Relaxed structures from a DFT study of interstitial H in amorphous In-Ga-Zn oxide (In:Ga:Zn = 1:4:1)

They can include metastable forms and reference structures, such as a clean host or a free molecule. Learned potentials proposed many of the starting structures, and made any amorphous part.

A periodic cell (Ga48HIn12O102Zn12, charge +1), relaxed in HSE06:
175
Lattice="12.821 0 0 0 12.821 0 0 0 12.821" pbc="T T T"
O 10.881 1.586 0.181
O 6.048 4.971 0.166
Ga 4.463 1.306 0.319
O 11.866 11.386 0.27
O 0.281 7.782 0.536
O 10.441 8.957 0.5
In 3.648 11.198 0.457
Ga 12.689 1.583 0.644
O 6.271 1.889 0.563
O 8.779 3.785 0.559
O 1.408 4.871 0.594
In 4.554 6.375 0.743
O 10.653 6.196 0.826
O 2.797 7.419 0.787
Zn 7.699 7.376 0.849
Ga 6.939 3.58 0.966
O 3.527 2.84 1.208
O 7.684 9.332 1.178
O 1.698 10.389 1.228
Ga 7.386 0.541 1.377
O 3.771 0.137 1.628
O 0.687 0.235 1.586
Ga 11.541 7.737 1.552
Ga 9.521 5.069 1.735
O 5.939 7.513 1.829
Ga 1.475 8.627 1.791
Ga 9.352 9.72 1.782
Zn 10.055 2.213 1.925
Ga 0.096 11.242 1.855
O 12.763 2.912 2.021
O 4.522 10.172 2.116
Ga 0.55 4.679 2.221
Ga 6.142 9.327 2.242
O 8.301 6.253 2.437
O 12.418 9.27 2.449
O 8.32 1.672 2.458
Zn 2.318 0.91 2.551
O 6.557 12.366 2.65
O 6.714 3.863 2.781
O 4.266 5.523 2.816
O 12.469 6.229 2.779
O 9.434 11.274 2.757
O 10.318 3.939 2.893
Zn 3.518 3.659 2.998
Zn 6.285 5.741 3.014
O 11.017 1.027 3.12
O 10.059 8.51 3.112
O 1.833 8.042 3.545
Ga 12.496 1.949 3.59
O 1.732 4.376 3.568
Zn 5.16 0.554 3.694
O 12.19 11.449 3.66
Ga 7.81 11.549 3.734
Ga 7.572 2.6 3.846
O 6.953 9.89 3.849
Ga 3.84 10.406 3.842
O 3.639 1.878 3.967
Ga 11.349 9.664 4.027
O 1.15 1.029 4.179
In 3.38 6.838 4.167
O 2.061 10.885 4.161
Ga 10.518 12.422 4.164
In 8.759 7.173 4.258
Ga 12.175 6.704 4.503
O 4.381 8.707 4.468
Ga 10.365 4.139 4.738
O 6.594 6.643 4.684
O 6.413 1.619 4.804
O 10.452 6.055 4.771
O 4.571 11.816 4.778
O 8.775 12.641 4.875
O 12.029 3.083 5.002
Ga 0.779 12.176 4.988
O 8.724 3.291 5.104
O 12.219 8.405 5.127
In 1.295 9.302 5.258
Zn 1.173 4.346 5.39
In 6.243 8.759 5.519
O 10.466 10.488 5.491
Ga 2.869 1.539 5.625
O 11.621 0.272 5.703
O 8.288 8.39 5.805
O 2.701 5.808 5.87
O 0.061 5.967 6.146
Ga 6.155 5.824 6.301
O 0.334 10.912 6.311
O 1.926 0.123 6.397
Zn 5.756 2.452 6.392
O 2.304 3.131 6.446
O 5.119 4.321 6.419
Ga 11.66 1.966 6.542
Ga 4.874 12.007 6.575
O 10.456 4.273 6.665
O 2.44 8.359 6.698
In 8.306 0.401 6.849
O 4.377 1.063 6.764
O 7.798 5.353 6.878
O 5.132 9.972 6.938
O 6.67 12.041 6.922
Ga 8.703 3.612 7.024
O 5.369 7.324 7.007
In 9.772 9.043 7.036
Ga 11.365 11.52 6.952
Ga 3.458 4.5 7.196
Ga 11.303 5.764 7.245
O 9.902 1.88 7.306
Ga 1.525 6.822 7.266
Ga 4.084 8.529 7.541
O 7.351 2.335 7.59
O 12.671 2.659 7.841
O 10.024 6.996 7.788
O 9.694 12.004 7.81
Ga 1.29 12.379 8.017
O 11.285 9.974 8.158
O 12.312 12.681 8.23
H 10.073 1.955 8.273
Zn 1.722 2.578 8.391
O 2.503 5.679 8.372
Ga 8.582 5.968 8.44
O 0.387 7.827 8.425
O 8.295 9.674 8.399
In 6.39 10.782 8.607
O 4.453 11.835 8.673
Zn 4.264 1.026 8.778
O 3.637 3.325 8.757
O 12.079 5.301 8.809
O 8.736 4.167 8.933
Ga 0.078 9.563 8.911
O 1.507 10.749 8.868
O 2.231 0.783 9.194
O 3.795 8.777 9.315
Ga 7.256 2.992 9.455
Ga 12.078 3.611 9.467
Ga 9.254 11.241 9.485
O 7.639 6.886 9.686
O 7.588 12.058 9.715
Ga 11.571 0.465 9.787
O 5.683 1.823 9.861
O 10.947 2.188 9.867
Zn 12.455 6.811 9.939
O 1.034 3.547 10.025
Ga 8.034 8.652 9.962
In 3.227 10.782 10.029
Ga 2.105 5.037 10.062
O 6.147 4.365 10.219
O 6.389 9.415 10.238
Ga 4.541 3.307 10.408
O 10.368 12.212 10.61
O 9.341 9.716 10.732
O 8.09 2.101 10.839
Ga 4.886 8.56 10.82
O 12.507 9.864 10.804
O 1.291 6.446 10.893
O 10.967 7.43 10.95
O 0.096 0.248 11.001
Ga 1.894 0.947 11.083
In 6.871 0.397 11.241
O 10.839 4.537 11.201
Ga 6.699 5.802 11.274
O 3.37 4.547 11.368
O 3.543 1.951 11.531
Ga 10.903 9.172 11.544
In 9.806 2.841 11.601
O 5.321 7.024 11.636
O 2.19 11.896 11.636
O 3.933 9.824 11.733
Ga 0.319 11.376 11.732
Ga 10.133 6.078 11.853
O 8.294 6.401 12.126
O 5.15 12.573 12.236
O 1.165 2.164 12.343
Ga 2.47 3.443 12.647
Zn 10.222 12.477 12.556
Ga 1.442 6.573 12.671
O 8.31 12.693 12.805

A periodic cell (Ga48HIn12O102Zn12, charge -1), relaxed in r2SCAN:
175
Lattice="12.821 0 0 0 12.821 0 0 0 12.821" pbc="T T T"
O 8.276 12.661 0.022
O 6.05 4.939 0.141
O 10.812 1.572 0.152
O 11.662 11.145 0.166
Ga 4.441 1.379 0.316
In 3.777 11.246 0.404
Ga 12.633 1.553 0.539
O 0.21 7.787 0.503
O 6.287 1.876 0.562
O 8.77 3.786 0.603
O 1.417 4.892 0.562
O 10.29 8.866 0.591
In 4.462 6.252 0.717
O 2.759 7.451 0.697
O 1.459 10.413 0.848
O 10.683 6.187 0.913
Zn 7.57 7.412 0.923
Ga 6.923 3.568 0.977
O 3.683 3.012 1.106
O 0.46 0.081 1.434
Ga 7.39 0.549 1.421
O 7.499 9.297 1.383
O 3.617 0.209 1.524
Ga 11.508 7.749 1.605
Ga 1.477 8.68 1.663
Ga 9.482 5.092 1.764
Ga 12.686 11.133 1.836
Zn 10.031 2.278 1.878
O 12.656 2.941 1.871
O 5.809 7.412 1.854
Ga 9.212 9.689 1.855
Ga 0.514 4.673 2.164
O 4.387 10.235 2.168
O 8.325 1.688 2.509
O 8.258 6.259 2.471
Ga 5.894 9.178 2.529
O 12.424 9.268 2.461
Zn 2.09 0.286 2.585
O 9.335 11.326 2.671
O 6.49 12.419 2.687
O 6.624 3.833 2.785
O 4.157 5.469 2.795
O 12.583 6.281 2.807
O 10.336 3.987 2.912
Zn 3.455 3.562 2.977
Zn 6.203 5.707 3.042
O 11.007 1.142 3.122
O 10.039 8.535 3.206
O 2.025 8.313 3.431
Ga 12.501 2.109 3.522
O 1.616 4.162 3.517
O 11.971 11.43 3.632
O 1.866 11.325 3.675
Ga 7.758 11.549 3.729
Zn 5.219 0.635 3.789
Ga 7.575 2.66 3.884
Ga 3.657 10.505 3.899
O 3.769 1.931 4.039
O 6.976 9.9 3.954
O 1.109 1.117 4.078
In 3.427 6.906 4.141
Ga 11.324 9.651 4.121
Ga 10.459 12.523 4.081
O 4.668 8.652 4.197
In 8.744 7.147 4.308
Ga 12.232 6.715 4.536
O 6.629 6.578 4.705
Ga 10.354 4.194 4.764
O 10.503 6.113 4.81
O 4.562 11.881 4.786
O 6.556 1.591 4.932
O 8.785 12.576 4.863
O 12.025 3.147 4.996
Ga 0.636 12.315 4.959
O 8.609 3.594 5.07
O 12.381 8.429 5.106
In 1.406 9.442 5.241
Zn 1.151 4.306 5.36
H 3.081 10.141 5.459
Ga 2.92 1.544 5.611
In 6.287 8.751 5.602
O 10.459 10.355 5.627
O 11.654 0.239 5.674
O 2.688 5.759 5.753
O 8.292 8.279 5.942
O 0.076 5.958 6.181
O 1.881 0.184 6.343
Ga 6.218 5.791 6.337
O 0.344 10.963 6.255
Zn 5.764 2.466 6.447
O 2.32 3.131 6.432
O 5.135 4.317 6.367
Ga 11.536 1.967 6.519
Ga 4.898 11.992 6.589
O 10.485 4.298 6.695
O 2.454 8.254 6.689
In 8.313 0.429 6.828
O 4.393 1.053 6.799
O 9.771 1.893 6.945
O 6.705 11.991 6.912
O 7.812 5.327 7.021
O 5.346 7.276 7.005
O 5.133 9.928 6.981
Ga 11.343 11.504 6.984
Ga 8.771 3.533 7.073
Ga 3.472 4.521 7.126
In 9.799 8.994 7.143
Ga 11.327 5.768 7.288
Ga 1.469 6.82 7.289
Ga 4.065 8.475 7.567
O 7.309 2.379 7.666
O 12.695 2.602 7.752
O 9.684 11.984 7.807
O 10.079 6.979 7.924
Ga 1.294 12.353 7.963
O 11.322 9.991 8.245
Zn 1.787 2.532 8.315
O 2.526 5.687 8.324
O 12.329 12.649 8.28
O 0.349 7.81 8.465
O 8.333 9.652 8.497
Ga 8.631 5.922 8.552
In 6.424 10.752 8.633
O 3.705 3.33 8.707
O 4.493 11.838 8.671
Zn 4.3 1.029 8.807
O 12.159 5.276 8.826
O 1.571 10.703 8.775
O 8.838 4.127 9.022
Ga 0.107 9.558 8.998
O 2.23 0.759 9.169
Ga 12.189 3.536 9.33
O 3.817 8.746 9.342
Ga 7.295 3.002 9.483
Ga 9.272 11.279 9.504
O 7.585 12.071 9.731
O 7.701 6.898 9.777
Ga 11.655 0.453 9.873
O 5.7 1.827 9.909
O 1.131 3.5 9.949
Ga 2.106 5.051 10.014
Zn 12.332 6.815 9.983
In 3.25 10.772 10.006
O 11.19 2.216 10.067
Ga 8.115 8.673 10.099
O 6.177 4.398 10.202
O 6.431 9.404 10.311
Ga 4.563 3.341 10.383
O 10.323 12.312 10.61
O 1.234 6.429 10.846
O 9.385 9.814 10.843
O 8.117 2.131 10.888
Ga 4.915 8.542 10.853
O 12.641 9.856 10.872
O 10.965 7.581 11.049
Ga 1.903 0.933 11.07
O 0.129 0.138 11.165
In 6.898 0.431 11.269
O 3.382 4.604 11.333
O 10.777 4.716 11.26
Ga 6.722 5.815 11.305
O 3.54 1.991 11.491
In 9.849 2.947 11.554
O 5.298 6.989 11.648
O 2.341 11.936 11.59
Ga 10.978 9.36 11.726
O 3.945 9.803 11.741
Ga 10.103 6.235 11.948
Ga 0.52 11.255 11.972
O 8.259 6.482 12.231
O 1.19 2.161 12.344
O 5.167 12.614 12.255
Ga 2.486 3.462 12.606
Ga 1.382 6.588 12.621
Zn 10.173 12.461 12.552

A periodic cell (Ga48HIn12O102Zn12, charge -1), relaxed in HSE06:
175
Lattice="12.821 0 0 0 12.821 0 0 0 12.821" pbc="T T T"
O 8.27 12.691 0.028
O 10.815 1.585 0.153
O 6.037 4.963 0.159
O 11.645 11.144 0.155
Ga 4.438 1.384 0.317
In 3.824 11.256 0.383
Ga 12.634 1.559 0.545
O 0.218 7.76 0.515
O 6.274 1.901 0.579
O 8.754 3.797 0.61
O 1.412 4.878 0.565
O 10.295 8.871 0.591
In 4.472 6.286 0.73
O 2.759 7.444 0.689
O 1.423 10.407 0.841
O 10.659 6.198 0.922
Zn 7.578 7.41 0.939
Ga 6.913 3.588 0.987
O 3.666 3.002 1.105
O 0.433 0.07 1.423
Ga 7.376 0.575 1.42
O 7.509 9.297 1.391
O 3.59 0.199 1.486
Ga 11.508 7.745 1.595
Ga 1.466 8.681 1.657
Ga 9.474 5.089 1.771
Ga 12.65 11.121 1.817
Zn 10.029 2.275 1.889
O 12.655 2.933 1.882
O 5.813 7.428 1.859
Ga 9.22 9.681 1.862
Ga 0.516 4.664 2.169
O 4.4 10.247 2.16
O 12.413 9.256 2.449
O 8.316 1.702 2.512
O 8.263 6.263 2.487
Ga 5.903 9.192 2.523
Zn 2.067 0.241 2.562
O 9.337 11.314 2.673
O 6.498 12.44 2.692
O 6.625 3.848 2.794
O 4.157 5.49 2.795
O 12.579 6.26 2.815
O 10.331 3.987 2.914
Zn 3.456 3.561 2.974
O 11.002 1.129 3.125
Zn 6.201 5.719 3.054
O 10.038 8.534 3.213
O 2.03 8.315 3.418
Ga 12.495 2.092 3.526
O 1.62 4.158 3.515
O 11.967 11.413 3.621
O 1.883 11.317 3.691
Ga 7.762 11.55 3.714
Zn 5.231 0.641 3.827
Ga 7.576 2.676 3.887
Ga 3.672 10.507 3.895
O 6.958 9.917 3.953
O 1.103 1.098 4.062
O 3.774 1.935 4.058
In 3.423 6.917 4.13
Ga 11.329 9.643 4.12
Ga 10.465 12.509 4.083
O 4.666 8.652 4.193
In 8.753 7.145 4.316
Ga 12.229 6.715 4.535
O 6.64 6.584 4.715
Ga 10.355 4.19 4.763
O 10.504 6.111 4.808
O 4.564 11.877 4.801
O 6.565 1.612 4.94
O 8.79 12.554 4.863
O 12.012 3.132 4.991
Ga 0.65 12.314 4.963
O 8.612 3.6 5.071
O 12.406 8.429 5.083
In 1.419 9.447 5.231
Zn 1.182 4.33 5.356
H 3.097 10.121 5.461
Ga 2.929 1.548 5.625
In 6.286 8.749 5.59
O 10.476 10.342 5.633
O 11.656 0.227 5.671
O 2.7 5.775 5.742
O 8.291 8.303 5.918
O 0.077 5.969 6.185
O 0.356 10.961 6.241
Ga 6.216 5.801 6.342
O 1.873 0.201 6.352
O 2.326 3.139 6.437
O 5.137 4.329 6.388
Ga 11.533 1.959 6.506
Zn 5.771 2.471 6.464
Ga 4.909 11.991 6.598
O 10.483 4.3 6.689
O 2.447 8.264 6.701
In 8.33 0.422 6.817
O 4.395 1.05 6.809
O 9.768 1.892 6.925
O 6.705 12.022 6.947
O 7.804 5.332 7.024
O 5.347 7.291 6.995
O 5.154 9.933 6.977
Ga 11.351 11.496 6.982
Ga 8.772 3.534 7.071
Ga 3.471 4.53 7.127
In 9.788 9.002 7.138
Ga 11.325 5.766 7.284
Ga 1.462 6.837 7.302
Ga 4.069 8.49 7.556
O 7.32 2.382 7.674
O 12.687 2.583 7.747
O 9.687 11.981 7.806
O 10.072 6.983 7.894
Ga 1.292 12.357 7.968
O 11.327 9.982 8.228
Zn 1.79 2.53 8.316
O 2.511 5.686 8.316
O 12.328 12.64 8.283
Ga 8.634 5.925 8.543
O 0.349 7.81 8.486
O 8.331 9.66 8.485
In 6.428 10.76 8.637
O 3.7 3.348 8.712
O 4.491 11.821 8.676
Zn 4.303 1.011 8.818
O 12.12 5.266 8.834
O 1.562 10.706 8.78
O 8.834 4.134 9.008
Ga 0.1 9.559 9.002
O 2.231 0.756 9.173
Ga 12.188 3.522 9.31
O 3.821 8.751 9.333
Ga 7.3 3.011 9.483
Ga 9.271 11.284 9.502
O 7.722 6.899 9.778
O 7.582 12.052 9.757
Ga 11.661 0.451 9.876
O 5.7 1.831 9.909
O 1.122 3.504 9.931
Ga 2.109 5.04 10.007
Zn 12.335 6.795 9.997
In 3.24 10.761 9.998
O 11.198 2.213 10.075
Ga 8.115 8.675 10.079
O 6.181 4.391 10.225
O 6.431 9.395 10.286
Ga 4.561 3.337 10.38
O 10.32 12.319 10.602
Ga 4.918 8.544 10.839
O 9.392 9.804 10.82
O 8.123 2.136 10.884
O 1.237 6.405 10.854
O 12.633 9.851 10.873
Ga 1.908 0.913 11.077
O 10.963 7.569 11.061
O 0.14 0.117 11.155
In 6.913 0.44 11.266
O 3.372 4.58 11.324
O 10.744 4.713 11.283
Ga 6.711 5.818 11.316
O 3.54 1.975 11.492
In 9.851 2.941 11.557
O 5.29 6.996 11.644
O 2.348 11.917 11.584
Ga 10.971 9.351 11.718
O 3.97 9.82 11.725
Ga 10.084 6.235 11.957
Ga 0.518 11.243 11.977
O 8.244 6.487 12.232
O 1.186 2.151 12.336
O 5.202 12.63 12.271
Zn 10.167 12.475 12.543
Ga 2.48 3.452 12.602
Ga 1.389 6.569 12.625

A periodic cell (Ga48HIn12O102Zn12, charge -1), relaxed in r2SCAN:
175
Lattice="12.821 0 0 0 12.821 0 0 0 12.821" pbc="T T T"
O 6.091 4.91 0.114
O 10.819 1.543 0.156
O 11.805 11.315 0.236
Ga 4.429 1.286 0.374
Ga 12.635 1.576 0.543
O 0.307 7.785 0.486
O 10.41 8.867 0.54
In 3.676 11.182 0.53
O 6.22 1.89 0.579
O 8.814 3.736 0.57
O 1.395 4.888 0.605
In 4.545 6.26 0.67
O 2.834 7.402 0.699
O 10.735 6.143 0.809
Zn 7.713 7.346 0.839
Ga 6.967 3.545 0.954
O 7.679 9.267 1.25
Ga 7.339 0.495 1.329
O 3.331 2.719 1.291
O 0.672 0.199 1.405
O 1.742 10.406 1.35
Ga 11.592 7.707 1.565
Ga 9.565 5.055 1.713
Ga 1.549 8.59 1.727
O 3.794 0.133 1.767
O 5.943 7.399 1.807
Ga 9.358 9.666 1.841
Ga 0.061 11.235 1.815
Zn 9.969 2.209 1.864
O 12.716 2.938 1.918
O 4.512 10.068 2.131
Ga 0.506 4.702 2.208
Ga 6.113 9.197 2.325
Zn 2.234 1.014 2.418
O 8.258 1.633 2.445
O 8.358 6.242 2.424
O 12.432 9.287 2.42
O 6.518 12.298 2.586
O 6.689 3.851 2.75
O 4.259 5.421 2.748
O 9.412 11.279 2.725
O 12.445 6.264 2.78
O 10.348 3.93 2.892
Zn 3.46 3.64 3.049
Zn 6.296 5.718 2.998
O 10.941 1.039 3.084
O 10.113 8.512 3.186
O 1.855 7.922 3.428
Ga 12.377 2.061 3.512
Zn 5.054 0.516 3.564
O 1.654 4.37 3.587
O 12.204 11.48 3.648
Ga 7.745 11.507 3.697
Ga 7.522 2.588 3.842
O 6.997 9.814 3.878
Ga 3.786 10.222 3.865
O 1.028 1.058 3.954
O 3.586 1.92 4.026
In 3.408 6.773 4.098
Ga 11.46 9.664 4.064
Ga 10.419 12.417 4.102
In 8.809 7.14 4.269
O 4.58 8.533 4.351
Ga 12.295 6.791 4.523
O 4.59 11.73 4.62
O 6.33 1.578 4.747
Ga 10.329 4.189 4.738
O 6.68 6.548 4.689
O 10.553 6.112 4.83
O 8.699 12.552 4.87
O 12.003 3.122 4.988
O 8.61 3.467 5.033
O 12.486 8.5 5.127
In 1.577 9.56 5.075
Ga 0.424 12.556 5.102
Zn 1.112 4.356 5.424
O 10.537 10.445 5.521
In 6.3 8.677 5.578
O 11.508 0.293 5.673
Ga 2.86 1.669 5.689
O 2.7 5.886 5.835
O 8.331 8.329 5.847
O 0.089 5.997 6.168
Ga 6.215 5.719 6.295
O 0.462 11.081 6.267
O 1.498 0.67 6.407
Zn 5.714 2.4 6.372
O 5.085 4.283 6.389
Ga 4.782 11.977 6.414
O 2.316 3.271 6.526
Ga 11.464 2.055 6.579
O 10.46 4.258 6.661
O 2.505 8.497 6.733
O 4.3 1.054 6.802
In 8.268 0.37 6.874
O 7.829 5.276 6.941
O 9.711 1.851 7.021
Ga 8.732 3.488 7.046
O 5.4 7.193 7.037
O 5.229 9.857 7.011
Ga 11.359 11.516 6.987
O 6.521 12.112 6.983
In 9.792 9.026 7.074
O 3.097 11.491 7.14
Ga 3.464 4.645 7.213
Ga 11.307 5.763 7.227
Ga 1.534 6.959 7.215
H 2.987 10.536 7.213
O 7.239 2.359 7.614
Ga 4.155 8.405 7.618
O 12.582 2.682 7.831
O 10.032 6.981 7.822
O 9.674 11.928 7.78
Ga 1.401 12.273 7.858
O 11.312 9.968 8.176
O 12.361 12.628 8.204
Zn 1.649 2.51 8.325
O 2.553 5.881 8.345
O 0.367 7.838 8.425
O 8.294 9.638 8.433
Ga 8.625 5.899 8.478
In 6.367 10.77 8.658
Zn 4.288 0.83 8.83
O 12.04 5.302 8.811
O 3.54 3.627 8.917
O 8.785 4.108 8.998
Ga 0.069 9.545 8.988
O 1.437 10.76 9.028
O 2.272 0.775 9.164
Ga 7.242 2.976 9.443
O 3.845 8.754 9.373
O 4.731 11.855 9.412
Ga 12.071 3.612 9.477
Ga 9.284 11.211 9.485
Ga 11.589 0.473 9.712
O 7.668 6.851 9.704
O 7.653 12.08 9.671
O 5.619 1.83 9.854
Zn 12.514 6.769 9.936
O 11.034 2.176 9.976
O 1.055 3.545 9.958
Ga 2.248 4.957 9.962
Ga 8.062 8.623 10.004
In 3.19 10.74 10.146
O 6.157 4.367 10.196
O 6.45 9.409 10.354
Ga 4.556 3.308 10.461
O 10.42 12.184 10.575
O 1.355 6.36 10.833
O 9.372 9.699 10.768
O 8.005 2.08 10.871
Ga 4.924 8.569 10.898
O 12.518 9.82 10.869
O 0.095 0.249 10.981
Ga 1.891 0.939 11.047
O 11.022 7.422 10.951
In 6.768 0.331 11.176
O 10.868 4.516 11.212
Ga 6.753 5.784 11.247
In 9.773 2.82 11.533
O 3.41 4.559 11.492
O 3.539 1.934 11.582
O 5.371 6.992 11.63
Ga 10.924 9.153 11.605
Ga 0.295 11.395 11.713
O 2.178 11.906 11.725
Ga 10.186 6.065 11.842
O 3.887 9.731 11.851
O 8.344 6.367 12.141
O 1.108 2.201 12.258
O 5.167 12.538 12.392
Zn 10.175 12.453 12.504
Ga 1.464 6.556 12.603
Ga 2.415 3.436 12.659
O 8.268 12.664 12.748

A periodic cell (Ga48HIn12O102Zn12, charge -1), relaxed in HSE06:
175
Lattice="12.821 0 0 0 12.821 0 0 0 12.821" pbc="T T T"
O 6.075 4.931 0.133
O 10.823 1.56 0.155
O 11.822 11.334 0.241
Ga 4.432 1.279 0.366
Ga 12.638 1.586 0.546
O 0.321 7.767 0.494
O 10.429 8.89 0.536
In 3.684 11.181 0.527
O 6.214 1.903 0.592
O 8.795 3.752 0.574
O 1.402 4.879 0.613
In 4.559 6.296 0.693
O 2.84 7.396 0.68
O 10.709 6.168 0.825
Zn 7.715 7.352 0.855
Ga 6.954 3.56 0.96
Ga 7.338 0.516 1.336
O 3.331 2.713 1.289
O 7.694 9.273 1.262
O 0.672 0.212 1.412
O 1.749 10.406 1.351
Ga 11.601 7.713 1.56
O 3.791 0.127 1.744
Ga 9.55 5.062 1.716
Ga 1.551 8.592 1.722
O 5.947 7.42 1.82
Ga 9.374 9.665 1.842
Ga 0.072 11.242 1.814
Zn 9.971 2.217 1.87
O 12.701 2.94 1.922
O 4.522 10.078 2.134
Ga 0.506 4.698 2.209
Ga 6.125 9.217 2.323
Zn 2.241 1.013 2.422
O 8.255 1.652 2.45
O 8.356 6.253 2.442
O 12.439 9.285 2.413
O 6.533 12.313 2.593
O 9.417 11.27 2.733
O 6.682 3.864 2.752
O 4.258 5.446 2.765
O 12.452 6.258 2.785
O 10.333 3.94 2.888
Zn 3.462 3.647 3.038
Zn 6.297 5.731 3.015
O 10.941 1.03 3.077
O 10.124 8.514 3.186
O 1.883 7.927 3.41
Ga 12.376 2.051 3.51
Zn 5.06 0.515 3.579
O 1.649 4.343 3.579
O 12.201 11.473 3.642
Ga 7.754 11.504 3.692
Ga 7.516 2.606 3.841
O 6.988 9.826 3.882
Ga 3.796 10.221 3.869
O 1.018 1.045 3.957
O 3.574 1.912 4.024
In 3.418 6.796 4.11
Ga 11.471 9.665 4.062
Ga 10.423 12.413 4.094
In 8.818 7.149 4.272
O 4.586 8.538 4.368
Ga 12.283 6.79 4.522
O 4.589 11.729 4.63
O 6.325 1.6 4.745
Ga 10.319 4.184 4.733
O 6.692 6.555 4.705
O 10.547 6.111 4.826
O 8.708 12.532 4.874
O 11.961 3.1 4.974
O 8.599 3.48 5.033
O 12.51 8.498 5.101
In 1.587 9.559 5.076
Ga 0.419 12.556 5.109
Zn 1.174 4.407 5.421
O 10.55 10.425 5.531
In 6.306 8.678 5.579
O 11.503 0.279 5.671
Ga 2.864 1.662 5.691
O 2.703 5.886 5.828
O 8.336 8.348 5.829
O 0.085 6.007 6.169
Ga 6.214 5.729 6.304
O 0.468 11.079 6.255
O 1.504 0.665 6.409
Zn 5.72 2.402 6.383
O 5.086 4.294 6.4
Ga 4.786 11.978 6.422
Ga 11.442 2.053 6.55
O 2.325 3.268 6.525
O 10.449 4.258 6.654
O 2.506 8.487 6.735
O 4.301 1.054 6.802
In 8.277 0.357 6.864
O 9.693 1.849 6.993
Ga 8.722 3.488 7.045
O 7.817 5.274 6.955
O 5.399 7.205 7.034
O 5.244 9.859 7.012
Ga 11.358 11.504 6.988
O 6.52 12.129 7.003
In 9.783 9.026 7.077
O 3.096 11.486 7.127
Ga 3.469 4.637 7.224
Ga 11.3 5.756 7.219
Ga 1.529 6.963 7.231
H 2.991 10.536 7.208
O 7.241 2.358 7.624
Ga 4.16 8.418 7.615
O 12.561 2.649 7.811
O 10.026 6.977 7.801
O 9.674 11.928 7.789
Ga 1.402 12.263 7.855
O 11.316 9.952 8.161
O 12.363 12.605 8.207
Zn 1.636 2.486 8.3
O 2.535 5.861 8.337
O 0.371 7.832 8.447
O 8.29 9.644 8.424
Ga 8.628 5.893 8.479
In 6.363 10.778 8.664
Zn 4.291 0.822 8.84
O 12.005 5.284 8.812
O 3.552 3.632 8.918
O 8.78 4.104 8.988
Ga 0.064 9.542 8.989
O 1.442 10.745 9.019
O 2.269 0.768 9.163
Ga 7.245 2.976 9.449
Ga 12.074 3.585 9.434
O 3.844 8.751 9.371
O 4.706 11.832 9.384
Ga 9.277 11.214 9.492
Ga 11.591 0.47 9.707
O 7.687 6.849 9.71
O 7.642 12.058 9.703
O 5.622 1.83 9.867
O 1.05 3.529 9.919
Zn 12.506 6.741 9.942
O 11.039 2.174 9.982
Ga 2.243 4.933 9.955
Ga 8.056 8.624 9.985
In 3.182 10.732 10.143
O 6.166 4.357 10.226
O 6.443 9.396 10.329
Ga 4.558 3.304 10.461
O 10.418 12.188 10.572
O 9.373 9.688 10.747
O 1.345 6.322 10.84
O 8.02 2.078 10.867
Ga 4.921 8.571 10.891
O 12.507 9.827 10.864
O 0.098 0.243 10.969
Ga 1.891 0.931 11.045
O 11.02 7.413 10.962
In 6.791 0.34 11.192
O 10.834 4.525 11.233
Ga 6.743 5.79 11.26
In 9.776 2.827 11.534
O 3.396 4.529 11.477
O 3.537 1.915 11.584
O 5.367 7.002 11.637
Ga 10.918 9.144 11.592
Ga 0.291 11.397 11.708
O 2.172 11.896 11.715
O 3.9 9.748 11.842
Ga 10.166 6.072 11.858
O 8.328 6.378 12.149
O 1.106 2.2 12.249
O 5.188 12.543 12.388
Zn 10.184 12.473 12.5
Ga 1.473 6.539 12.603
Ga 2.416 3.426 12.661
O 8.272 12.684 12.764
